Relaxed point defects in Li3Ga7N8 (Pmc21)

Each is one defect in a periodic cell, named by the atoms that it adds and removes. Nearby atoms may have rearranged, and its site needn't be the most stable one. Unless it was free, the lattice is the bulk crystal's, which may come from another functional.

One interstitial N atom (Ga56Li24N65, charge +2, atomic moments summing to 0.7 μB), loosely relaxed in r2SCAN:
145
Lattice="6.4044 -5.593 0 -6.4044 -5.593 0 0 0 -21.8648" pbc="T T T"
Li -3.005 -5.637 -21.854
Li 3.005 -5.638 -21.854
Li 0 -0.102 -21.852
Ga -1.621 -8.546 -21.48
Ga 1.621 -8.545 -21.479
Ga -1.597 -2.662 -21.54
Ga 1.597 -2.662 -21.54
N 0 -6.7 -21.292
Li -4.758 -6.236 -20.035
Li 4.758 -6.237 -20.035
Li 0 -3.977 -19.974
Li 0 -9.523 -19.88
Li -1.426 -6.373 -19.937
Li 1.425 -6.372 -19.937
Li -3.108 -3.922 -19.903
Li 3.108 -3.922 -19.903
N -1.601 -8.422 -19.039
N 1.6 -8.422 -19.039
N -1.602 -2.827 -18.998
N 1.601 -2.827 -18.998
N -3.179 -5.595 -18.846
N 3.179 -5.595 -18.846
N 0 -0.007 -18.842
N 0 -5.573 -18.71
Ga -3.208 -7.466 -18.199
Ga 3.208 -7.465 -18.199
Ga 0 -1.884 -18.206
Ga 0 -7.481 -18.147
Ga -4.795 -4.683 -18.087
Ga 4.794 -4.683 -18.087
Ga -1.6 -4.662 -18.045
Ga 1.6 -4.662 -18.045
N -3.199 -7.474 -16.255
N 3.199 -7.473 -16.255
N 0 -1.885 -16.255
N 0 -7.489 -16.224
N -4.8 -4.663 -16.188
N -1.608 -4.657 -16.15
N 1.608 -4.657 -16.15
N 4.8 -4.663 -16.188
Ga 0 -0.027 -15.559
Ga -1.609 -8.403 -15.543
Ga 1.609 -8.403 -15.544
Ga -3.203 -5.617 -15.538
Ga 0 -5.614 -15.539
Ga 3.203 -5.617 -15.538
Ga -1.601 -2.796 -15.545
Ga 1.601 -2.796 -15.544
N -1.605 -8.405 -13.615
N 1.605 -8.405 -13.615
N -3.205 -5.618 -13.614
N 0 -5.621 -13.613
N 3.206 -5.618 -13.614
N -1.601 -2.806 -13.613
N 1.602 -2.806 -13.613
N 0 -0.025 -13.63
Ga -3.203 -7.456 -12.979
Ga 0 -7.462 -12.987
Ga 3.204 -7.456 -12.979
Ga 0 -1.862 -12.982
Ga -4.807 -4.693 -12.923
Ga -1.602 -4.688 -12.925
Ga 1.602 -4.689 -12.925
Ga 4.808 -4.693 -12.923
N -3.202 -7.49 -11.002
N 0 -7.491 -11.006
N 3.202 -7.49 -11.002
N -4.804 -4.675 -11.02
N -1.601 -4.674 -11.02
N 1.601 -4.674 -11.02
N 4.805 -4.675 -11.02
N 0 -1.896 -11.004
Li -3.202 -5.598 -10.929
Li 0 -5.6 -10.945
Li 3.202 -5.598 -10.929
Li 0 -0.005 -10.911
Ga -1.601 -8.468 -10.788
Ga 1.601 -8.468 -10.788
Ga -1.6 -2.875 -10.781
Ga 1.601 -2.875 -10.781
Li -1.597 -4.851 -9.105
Li 1.597 -4.851 -9.105
Li -4.799 -4.841 -9.106
Li 4.799 -4.841 -9.106
Li -3.197 -7.333 -9.014
Li 0 -7.331 -9.013
Li 3.198 -7.333 -9.014
Li 0 -1.74 -9.016
N -1.601 -8.368 -7.94
N 1.602 -8.368 -7.94
N -3.196 -5.599 -7.865
N 3.197 -5.599 -7.865
N -1.602 -2.77 -7.949
N 1.602 -2.77 -7.949
N 0 -0.004 -7.877
N 0 -5.598 -7.848
Ga 0 -9.323 -7.227
Ga -4.803 -6.515 -7.151
Ga 4.803 -6.515 -7.151
Ga -3.199 -3.728 -7.229
Ga 0 -3.716 -7.23
Ga 3.2 -3.728 -7.229
Ga -1.601 -6.525 -7.138
Ga 1.602 -6.525 -7.138
N 0 -9.331 -5.254
N -3.2 -3.729 -5.255
N 0 -3.7 -5.254
N 3.2 -3.729 -5.255
N -4.799 -6.513 -5.209
N -1.595 -6.532 -5.182
N 1.596 -6.532 -5.183
N 4.799 -6.512 -5.209
Ga 0 -11.18 -4.591
Ga -1.597 -8.414 -4.633
Ga 1.598 -8.414 -4.633
Ga -3.201 -5.576 -4.606
Ga 3.201 -5.576 -4.606
Ga 0.001 -5.545 -4.637
Ga -1.615 -2.776 -4.637
Ga 1.615 -2.776 -4.637
N -1.598 -8.426 -2.654
N 1.598 -8.426 -2.654
N -1.629 -2.743 -2.682
N 1.629 -2.743 -2.682
N -3.155 -5.58 -2.615
N 3.156 -5.58 -2.615
N 0 -5.51 -2.636
N 0 -0.005 -2.626
Ga -1.56 -6.572 -2.149
Ga 1.561 -6.572 -2.149
Ga 0 -3.559 -2.106
Ga 0 -9.36 -2.004
Ga -4.774 -6.493 -1.964
Ga 4.774 -6.493 -1.964
Ga -3.171 -3.72 -2.025
Ga 3.171 -3.72 -2.025
Li 0.002 -5.288 -0.591
N -1.266 -6.684 -0.102
N 1.266 -6.684 -0.102
N -4.675 -6.477 -0.053
N 4.676 -6.477 -0.053
N 0 -3.574 -0.083
N 0 -9.395 -0.02
N -3.139 -3.713 -0.03
N 3.139 -3.714 -0.03

One interstitial N atom (Ga56Li24N65, charge -2, atomic moments summing to 0.8 μB), loosely relaxed in r2SCAN:
145
Lattice="6.4044 -5.593 0 -6.4044 -5.593 0 0 0 -21.8648" pbc="T T T"
Li -3.207 -5.595 -21.856
Li -0.012 -11.164 -21.748
Ga 1.644 -8.244 -21.672
Ga -1.621 -2.738 -21.662
Ga -1.559 -8.343 -21.619
Ga 1.605 -2.731 -21.624
Li 1.518 -6.217 -20.162
Li -1.573 -6.357 -20.005
Li 4.729 -6.37 -19.994
Li -4.814 -6.325 -19.998
Li -3.272 -3.883 -19.995
Li 0.249 -9.309 -19.863
Li -0.041 -3.895 -19.927
Li 3.215 -3.882 -19.92
N 1.84 -8.017 -19.807
N -1.599 -8.41 -18.926
N -1.621 -2.86 -18.923
N 1.583 -2.834 -18.923
N -3.231 -5.624 -18.777
N -0.028 -5.583 -18.769
N 3.205 -5.548 -18.783
N -0.01 -0.05 -18.803
Ga 3.052 -7.518 -18.277
Ga -3.206 -7.499 -18.156
Ga -0.053 -1.914 -18.159
Ga -0.042 -7.444 -18.07
Ga -1.644 -4.667 -18.052
Ga 1.596 -4.681 -18.067
Ga 4.823 -4.672 -18.076
Ga -4.837 -4.883 -17.875
N 1.421 -8.619 -17.766
N -3.223 -7.522 -16.187
N 3.237 -7.415 -16.174
N -0.03 -1.927 -16.189
N -0.13 -7.379 -16.06
N -1.652 -4.659 -16.117
N 1.579 -4.665 -16.13
N 4.821 -4.663 -16.132
N -4.814 -4.859 -15.942
Ga 1.569 -8.419 -15.721
Ga -1.63 -8.414 -15.498
Ga -3.183 -5.689 -15.462
Ga -0.037 -5.569 -15.483
Ga 3.198 -5.609 -15.537
Ga -1.651 -2.8 -15.533
Ga 1.576 -2.816 -15.53
Ga -0.05 -0.094 -15.466
N 1.579 -8.419 -13.639
N 3.18 -5.613 -13.573
N -1.619 -2.826 -13.567
N 1.583 -2.815 -13.572
N -1.631 -8.429 -13.543
N -3.189 -5.653 -13.519
N -0.011 -5.597 -13.535
N -0.045 -0.06 -13.524
Ga -0.007 -7.473 -13.013
Ga 3.168 -7.474 -13.01
Ga -4.82 -4.687 -12.959
Ga -3.224 -7.489 -12.926
Ga -1.613 -4.684 -12.879
Ga 1.595 -4.681 -12.889
Ga 4.772 -4.703 -12.883
Ga -0.021 -1.9 -12.937
N -0.015 -7.495 -11
N 3.183 -7.494 -10.999
Li -3.217 -5.603 -11
Li -0.013 -5.602 -10.986
N -4.818 -4.68 -11.031
N -1.615 -4.672 -10.969
N 1.591 -4.675 -10.979
N 4.787 -4.68 -10.972
N -0.015 -1.913 -10.954
Li -0.013 -0.013 -11.008
N -3.22 -7.504 -10.948
Li 3.188 -5.605 -10.938
Ga 1.584 -8.475 -10.813
Ga -1.607 -8.472 -10.738
Ga -1.628 -2.874 -10.721
Ga 1.585 -2.884 -10.673
Li -4.814 -4.865 -9.14
Li -1.614 -4.878 -9.104
Li 1.58 -4.9 -9.106
Li 4.806 -4.865 -9.103
Li -3.195 -7.299 -9.016
Li 0.013 -7.32 -9.033
Li 3.157 -7.327 -9.026
Li -0.025 -1.699 -9.02
N -1.609 -8.367 -7.998
N 1.591 -8.365 -7.972
N -1.614 -2.773 -8.001
N 1.59 -2.77 -8.017
N -3.211 -5.602 -7.893
N -0.009 -5.602 -7.891
N 3.189 -5.601 -7.896
N 6.396 -5.599 -7.895
Ga -0.008 -3.721 -7.259
Ga 3.191 -3.722 -7.258
Ga -0.009 -9.319 -7.248
Ga -4.813 -6.52 -7.159
Ga -1.608 -6.528 -7.158
Ga 4.791 -6.524 -7.164
Ga -3.212 -3.729 -7.249
Ga 1.591 -6.525 -7.148
N -0.016 -9.323 -5.303
N 4.799 -6.529 -5.254
N -3.2 -3.731 -5.303
N -0.002 -3.715 -5.311
N 3.193 -3.712 -5.308
N -4.813 -6.533 -5.244
N -1.611 -6.535 -5.248
N 1.593 -6.52 -5.24
Ga 1.593 -8.397 -4.651
Ga -0.008 -11.175 -4.606
Ga -1.607 -8.392 -4.614
Ga -3.211 -5.588 -4.61
Ga -0.021 -5.57 -4.627
Ga 3.206 -5.568 -4.63
Ga -1.603 -2.793 -4.629
Ga 1.596 -2.797 -4.609
N -0.004 -11.17 -2.684
N -1.601 -8.385 -2.688
N 1.599 -8.388 -2.744
N -3.212 -5.592 -2.689
N -0.032 -5.561 -2.71
N 3.223 -5.555 -2.716
N -1.593 -2.777 -2.706
N 1.601 -2.789 -2.674
Ga 1.601 -6.499 -2.074
Ga -3.203 -3.729 -2.08
Ga 0.015 -9.319 -2.031
Ga -4.818 -6.501 -1.962
Ga -1.612 -6.522 -1.975
Ga 4.801 -6.504 -1.974
Ga -0.006 -3.724 -2.038
Ga 3.207 -3.728 -2.024
N 1.587 -6.449 -0.24
N -3.18 -3.711 -0.171
N 0.029 -9.279 -0.101
N -4.816 -6.525 -0.062
N -1.614 -6.539 -0.07
N 4.802 -6.525 -0.074
Li -0.025 -5.588 -0.079
N 0 -3.693 -0.064
N 3.215 -3.691 -0.053
Li 3.198 -5.592 -0.002

One interstitial Li atom (Ga56Li25N64, charge +1), loosely relaxed in r2SCAN:
145
Lattice="6.4044 -5.593 0 -6.4044 -5.593 0 0 0 -21.8648" pbc="T T T"
Ga -1.599 -8.325 -21.702
Ga 1.602 -8.324 -21.706
Ga -1.6 -2.732 -21.701
Ga 1.602 -2.731 -21.703
Li -4.802 -6.334 -20.053
Li -1.598 -6.339 -20.05
Li 4.803 -6.339 -20.05
Li 0.001 -9.459 -19.957
Li 1.602 -6.343 -20.047
Li -3.202 -3.866 -19.956
Li 0.003 -3.87 -19.956
Li 3.202 -3.868 -19.956
N -1.6 -8.417 -18.918
N 1.602 -8.417 -18.916
N -1.6 -2.824 -18.918
N 1.602 -2.825 -18.916
N 0.001 -11.184 -18.825
N -3.201 -5.591 -18.825
N 0.001 -5.592 -18.82
N 3.203 -5.592 -18.821
Ga -3.201 -7.463 -18.182
Ga 0.001 -7.466 -18.177
Ga 3.203 -7.466 -18.179
Ga 0.001 -1.871 -18.181
Ga -4.802 -4.669 -18.09
Ga -1.601 -4.669 -18.09
Ga 1.602 -4.669 -18.089
Ga 4.804 -4.669 -18.091
N -3.199 -7.461 -16.216
N 0.001 -7.465 -16.209
N 3.204 -7.462 -16.212
N -4.803 -4.663 -16.16
N -1.6 -4.661 -16.159
N 1.602 -4.656 -16.155
N 4.804 -4.661 -16.159
N -0.002 -1.868 -16.214
Ga -1.603 -8.393 -15.569
Ga 1.604 -8.396 -15.57
Ga 0 -5.608 -15.551
Ga 3.204 -5.608 -15.551
Ga -1.599 -2.8 -15.569
Ga 1.602 -2.789 -15.576
Ga -3.201 -5.607 -15.546
Ga 0 -0.013 -15.545
N -1.605 -8.398 -13.608
N 1.603 -8.406 -13.611
N -3.197 -5.605 -13.595
N 0.006 -5.611 -13.592
N 3.198 -5.609 -13.593
N -1.595 -2.805 -13.608
N 1.604 -2.784 -13.615
N -0.004 -0.015 -13.594
Ga -0.008 -7.478 -13.023
Ga 3.214 -7.476 -13.022
Ga -3.198 -7.448 -12.991
Ga 1.602 -4.622 -12.976
Ga -0.001 -1.858 -12.991
Ga -4.803 -4.676 -12.921
Ga -1.596 -4.674 -12.914
Ga 4.799 -4.676 -12.913
Li 1.605 -6.439 -11.365
N -3.195 -7.499 -11.004
N 0.066 -7.459 -10.986
N 3.14 -7.459 -10.984
Li -3.196 -5.619 -10.972
N -4.803 -4.743 -11.007
N 1.603 -4.67 -11.016
N -1.665 -4.614 -11.007
N 4.866 -4.616 -11.006
N -0.004 -1.907 -11.004
Li -0.006 -0.026 -10.974
Ga -1.571 -8.417 -10.74
Li -0.119 -5.492 -10.717
Li 3.324 -5.494 -10.69
Ga 1.603 -2.86 -10.731
Ga -1.628 -2.823 -10.737
Ga 1.602 -8.595 -10.58
Li -4.802 -5.016 -9.12
Li -1.707 -4.79 -9.084
Li 1.597 -4.778 -9.058
Li 4.92 -4.783 -9.082
Li -3.195 -7.323 -9.021
Li -0.014 -7.328 -8.989
Li 3.219 -7.334 -8.986
Li -0.004 -1.729 -9.021
N 1.603 -8.375 -8.072
N -1.585 -8.372 -8.027
N 3.211 -5.592 -7.952
N -1.614 -2.779 -8.027
N 1.602 -2.786 -8.035
N -3.209 -5.611 -7.902
N -0.006 -5.592 -7.948
N 0.01 -0.018 -7.901
Ga -3.217 -3.735 -7.251
Ga -0.011 -3.725 -7.256
Ga 3.216 -3.726 -7.259
Ga 0.019 -9.326 -7.25
Ga -1.599 -6.522 -7.17
Ga 1.603 -6.509 -7.189
Ga 4.804 -6.521 -7.171
Ga -4.802 -6.542 -7.149
N 0.007 -9.319 -5.311
N -1.597 -6.533 -5.258
N 1.604 -6.533 -5.276
N 4.802 -6.533 -5.259
N -3.207 -3.726 -5.311
N -0.001 -3.728 -5.313
N 3.205 -3.728 -5.315
N -4.802 -6.541 -5.243
Ga 0.001 -11.179 -4.622
Ga -1.598 -8.394 -4.634
Ga 1.602 -8.389 -4.631
Ga -3.2 -5.585 -4.622
Ga 0.002 -5.586 -4.626
Ga 3.204 -5.584 -4.626
Ga -1.602 -2.8 -4.635
Ga 1.602 -2.807 -4.628
N 0 -11.172 -2.692
N -1.601 -8.39 -2.697
N 1.604 -8.386 -2.696
N -3.2 -5.583 -2.692
N 0.003 -5.58 -2.695
N 3.202 -5.584 -2.695
N -1.6 -2.796 -2.698
N 1.603 -2.799 -2.693
Ga 0.002 -9.329 -2.061
Ga -3.2 -3.74 -2.06
Ga 0.001 -3.738 -2.059
Ga 3.204 -3.741 -2.059
Ga -4.803 -6.513 -2.002
Ga -1.598 -6.513 -2.001
Ga 1.601 -6.511 -1.998
Ga 4.805 -6.513 -2.001
N 0.001 -9.3 -0.081
N -4.802 -6.526 -0.097
N -1.599 -6.527 -0.097
N 1.602 -6.525 -0.094
N 4.804 -6.527 -0.096
N -3.201 -3.707 -0.08
N 0.001 -3.708 -0.079
N 3.204 -3.708 -0.079
Li -3.2 -5.602 -0.01
Li 0.002 -5.601 -0.008
Li 3.204 -5.602 -0.007
Li 0.001 -0.009 -0.01

One interstitial Ga atom (Ga57Li24N64, charge +3), loosely relaxed in r2SCAN:
145
Lattice="6.4044 -5.593 0 -6.4044 -5.593 0 0 0 -21.8648" pbc="T T T"
N -4.717 -6.563 -21.841
N 4.715 -6.563 -21.84
N 0 -3.852 -21.789
Ga -1.559 -8.349 -21.53
Ga 1.56 -8.349 -21.53
Ga -1.604 -2.782 -21.53
Ga 1.604 -2.782 -21.528
Ga -0.001 -5.823 -20.781
Li -2.828 -6.536 -20.47
Li 2.832 -6.532 -20.477
Li -4.999 -6.317 -19.957
Li 4.999 -6.322 -19.954
Li -0.001 -9.543 -19.905
Li -3.257 -3.949 -19.936
Li 3.258 -3.948 -19.935
Li 0 -3.616 -19.735
N -1.612 -8.435 -19.017
N 1.609 -8.435 -19.016
N -1.609 -2.821 -18.969
N 1.608 -2.822 -18.969
N -0.001 -5.585 -18.905
N -3.257 -5.617 -18.818
N 3.255 -5.618 -18.818
N -0.001 -0.005 -18.774
Ga -0.001 -7.502 -18.229
Ga -3.195 -7.487 -18.137
Ga 3.193 -7.487 -18.138
Ga -1.658 -4.712 -18.121
Ga 1.657 -4.712 -18.122
Ga 0 -1.861 -18.075
Ga -4.81 -4.677 -18.041
Ga 4.808 -4.679 -18.041
N 0 -7.476 -16.287
N -3.201 -7.483 -16.222
N 3.2 -7.483 -16.222
N -4.805 -4.662 -16.153
N -1.602 -4.679 -16.217
N 1.6 -4.679 -16.217
N 4.803 -4.661 -16.153
N -0.001 -1.887 -16.182
Ga -0.001 -5.623 -15.557
Ga -1.593 -8.394 -15.531
Ga 1.592 -8.395 -15.53
Ga -3.201 -5.618 -15.524
Ga 3.199 -5.618 -15.524
Ga -1.609 -2.828 -15.529
Ga 1.607 -2.828 -15.529
Ga -0.001 -0.017 -15.503
N -1.596 -8.4 -13.607
N 1.596 -8.4 -13.607
N -3.202 -5.617 -13.606
N 0 -5.619 -13.631
N 3.201 -5.617 -13.606
N -1.606 -2.821 -13.605
N 1.605 -2.82 -13.605
N 0 -0.027 -13.591
Ga -3.201 -7.459 -12.972
Ga 0 -7.452 -12.967
Ga 3.2 -7.459 -12.972
Ga -0.001 -1.874 -12.975
Ga -4.803 -4.686 -12.906
Ga -1.597 -4.698 -12.909
Ga 1.597 -4.697 -12.909
Ga 4.802 -4.687 -12.906
N -3.204 -7.49 -10.993
N 0 -7.485 -10.988
N 3.204 -7.49 -10.993
N -4.803 -4.671 -11.003
N -1.6 -4.679 -11.006
N 1.599 -4.679 -11.006
N 4.802 -4.671 -11.003
N 0 -1.901 -10.995
Li -3.204 -5.598 -10.925
Li 0 -5.597 -10.904
Li 3.203 -5.599 -10.926
Li 0 -0.006 -10.943
Ga -1.601 -8.464 -10.771
Ga 1.601 -8.464 -10.769
Ga -1.601 -2.878 -10.78
Ga 1.601 -2.878 -10.781
Li -4.807 -4.858 -9.095
Li -1.608 -4.852 -9.092
Li 4.807 -4.856 -9.095
Li 1.61 -4.85 -9.091
Li -3.212 -7.333 -8.999
Li 0 -7.333 -8.99
Li 3.213 -7.332 -8.999
Li 0.001 -1.733 -9.004
N -1.6 -8.368 -7.904
N 1.601 -8.368 -7.905
N -1.603 -2.77 -7.906
N 1.605 -2.771 -7.906
N -3.204 -5.6 -7.835
N 0.001 -5.6 -7.818
N 3.205 -5.6 -7.835
N 0 -0.01 -7.836
Ga 0.001 -9.327 -7.207
Ga -3.202 -3.729 -7.208
Ga 0.001 -3.718 -7.215
Ga 3.203 -3.73 -7.208
Ga -4.805 -6.518 -7.118
Ga -1.609 -6.525 -7.123
Ga 1.61 -6.525 -7.124
Ga 4.806 -6.518 -7.118
N 0 -9.331 -5.219
N -4.803 -6.518 -5.162
N -1.609 -6.528 -5.162
N 1.61 -6.528 -5.163
N 4.804 -6.519 -5.162
N -3.202 -3.729 -5.215
N 0.001 -3.712 -5.224
N 3.203 -3.729 -5.215
Ga 0.001 -5.57 -4.653
Ga 0.001 -11.178 -4.567
Ga -1.594 -8.401 -4.627
Ga 1.595 -8.401 -4.628
Ga -3.21 -5.574 -4.581
Ga 3.212 -5.574 -4.582
Ga -1.607 -2.787 -4.628
Ga 1.609 -2.786 -4.627
N 0.001 -5.566 -2.671
N 0 -11.184 -2.571
N -1.592 -8.394 -2.64
N 1.593 -8.394 -2.642
N -3.207 -5.569 -2.564
N 3.209 -5.569 -2.565
N -1.608 -2.769 -2.637
N 1.608 -2.768 -2.636
Ga -1.622 -6.564 -2.091
Ga 1.625 -6.566 -2.094
Ga 0 -3.651 -2.147
Ga 0.001 -9.329 -2.008
Ga -3.204 -3.678 -2.032
Ga 3.204 -3.678 -2.033
Ga -4.815 -6.533 -1.935
Ga 4.816 -6.534 -1.935
Li 0.005 -5.527 -0.882
Li -3.183 -5.509 -0.38
Li 3.182 -5.508 -0.384
N 0 -9.311 -0.021
N -1.489 -6.477 -0.01
N 1.49 -6.477 -0.011
N -3.232 -3.662 -0.036
N 3.232 -3.663 -0.037
Li -0.001 -0.045 -0.039

One interstitial Ga atom (Ga57Li24N64, charge +1), loosely relaxed in r2SCAN:
145
Lattice="6.4044 -5.593 0 -6.4044 -5.593 0 0 0 -21.8648" pbc="T T T"
Li 0.001 -11.169 -21.852
Ga -1.599 -8.301 -21.725
Ga 1.601 -8.301 -21.725
Ga -1.601 -2.701 -21.691
Ga 1.603 -2.701 -21.69
Li -4.793 -6.326 -20.042
Li -1.597 -6.338 -20.049
Li 1.599 -6.339 -20.048
Li 4.795 -6.328 -20.041
Li -3.212 -3.874 -19.957
Li 0.001 -3.882 -19.958
Li 3.214 -3.874 -19.957
Li 0.001 -9.453 -19.948
N -1.598 -8.436 -18.873
N 1.6 -8.436 -18.873
N -1.603 -2.844 -18.899
N 1.604 -2.844 -18.9
N -3.204 -5.609 -18.809
N 0.001 -5.608 -18.809
N 3.206 -5.609 -18.808
N 0.001 -0.015 -18.801
Ga -3.203 -7.483 -18.173
Ga 0.001 -7.478 -18.161
Ga 3.204 -7.483 -18.171
Ga 0.001 -1.895 -18.182
Ga -4.802 -4.69 -18.077
Ga -1.603 -4.69 -18.089
Ga 1.605 -4.69 -18.088
Ga 4.803 -4.69 -18.076
N -3.205 -7.499 -16.201
N 0 -7.485 -16.189
N 3.207 -7.5 -16.199
N -1.607 -4.703 -16.155
N 1.608 -4.703 -16.154
N 0.001 -1.923 -16.21
N -4.799 -4.707 -16.133
N 4.801 -4.708 -16.132
Ga -1.601 -8.426 -15.582
Ga 1.601 -8.426 -15.582
Ga -1.603 -2.849 -15.575
Ga 1.605 -2.848 -15.575
Ga 0.001 -0.079 -15.562
Ga -3.191 -5.657 -15.529
Ga 3.192 -5.656 -15.529
Ga 0.001 -5.622 -15.538
N -1.59 -8.452 -13.627
N 1.591 -8.452 -13.626
N -3.192 -5.686 -13.551
N 3.193 -5.687 -13.551
N 0.001 -5.605 -13.58
N -1.613 -2.889 -13.622
N 1.615 -2.888 -13.621
N 0.001 -0.123 -13.591
Ga -3.205 -7.575 -12.991
Ga 3.207 -7.577 -12.993
Ga 0 -7.465 -13.04
Ga -4.812 -4.711 -13.019
Ga 4.814 -4.71 -13.02
Ga 0.001 -2.032 -13.019
Ga -1.605 -4.709 -12.883
Ga 1.605 -4.708 -12.884
Li 0.001 -0.225 -11.538
Li -3.246 -5.754 -11.336
Li 3.248 -5.757 -11.348
N 0 -7.412 -11.109
N -4.877 -4.743 -11.05
N 4.876 -4.746 -11.053
N -3.172 -7.589 -10.996
N 3.173 -7.589 -10.998
Li 0.002 -5.542 -10.988
N 0.001 -2.007 -11.016
N -1.721 -4.713 -10.926
N 1.725 -4.713 -10.925
Ga -1.514 -8.449 -10.711
Ga 1.516 -8.447 -10.717
Ga -1.614 -2.898 -10.577
Ga 1.615 -2.898 -10.577
Ga -0.004 -10.141 -9.673
Li 3.557 -4.657 -9.618
Li -3.575 -4.648 -9.602
Li 0.001 -7.356 -8.964
Li -3.105 -7.23 -9.009
Li 3.106 -7.23 -9.011
Li -1.423 -4.948 -9.045
Li 1.417 -4.944 -9.043
Li 0.001 -1.681 -9.018
N -1.607 -2.716 -8.096
N 1.608 -2.717 -8.096
N 0 -11.169 -7.908
N -1.644 -8.218 -7.874
N 1.646 -8.221 -7.877
N -3.151 -5.504 -7.882
N 3.152 -5.504 -7.884
N 0 -5.539 -7.831
Ga 0 -9.213 -7.267
Ga -4.764 -6.422 -7.214
Ga 4.764 -6.422 -7.214
Ga -3.208 -3.636 -7.206
Ga 0 -3.635 -7.245
Ga 3.21 -3.636 -7.207
Ga -1.602 -6.432 -7.065
Ga 1.603 -6.433 -7.067
N 0 -9.26 -5.305
N -4.792 -6.465 -5.278
N 4.794 -6.466 -5.278
N -3.193 -3.66 -5.266
N 3.194 -3.662 -5.266
N 0.001 -3.642 -5.3
N -1.596 -6.452 -5.167
N 1.597 -6.453 -5.168
Ga 0.001 -11.122 -4.644
Ga -1.596 -8.333 -4.612
Ga 1.596 -8.333 -4.611
Ga -3.209 -5.518 -4.591
Ga 0.001 -5.497 -4.578
Ga 3.211 -5.519 -4.591
Ga -1.599 -2.722 -4.618
Ga 1.601 -2.721 -4.619
N 0.001 -11.138 -2.698
N -1.599 -8.346 -2.668
N 1.6 -8.346 -2.668
N -3.21 -5.536 -2.658
N 3.211 -5.536 -2.658
N -1.597 -2.743 -2.677
N 1.6 -2.742 -2.678
N 0.001 -5.523 -2.648
Ga 0.001 -9.301 -2.06
Ga -3.196 -3.691 -2.051
Ga 3.198 -3.691 -2.051
Ga -4.81 -6.467 -1.982
Ga -1.602 -6.467 -1.988
Ga 1.604 -6.467 -1.988
Ga 4.811 -6.467 -1.982
Ga 0.002 -3.683 -2.04
N 0.001 -9.281 -0.071
N -4.805 -6.495 -0.075
N -1.6 -6.5 -0.079
N 1.602 -6.5 -0.079
N 4.806 -6.494 -0.075
N -3.198 -3.679 -0.066
N 0.001 -3.674 -0.059
N 3.2 -3.679 -0.066
Li -3.2 -5.574 -0.026
Li 0.001 -5.571 -0.035
Li 3.202 -5.573 -0.026
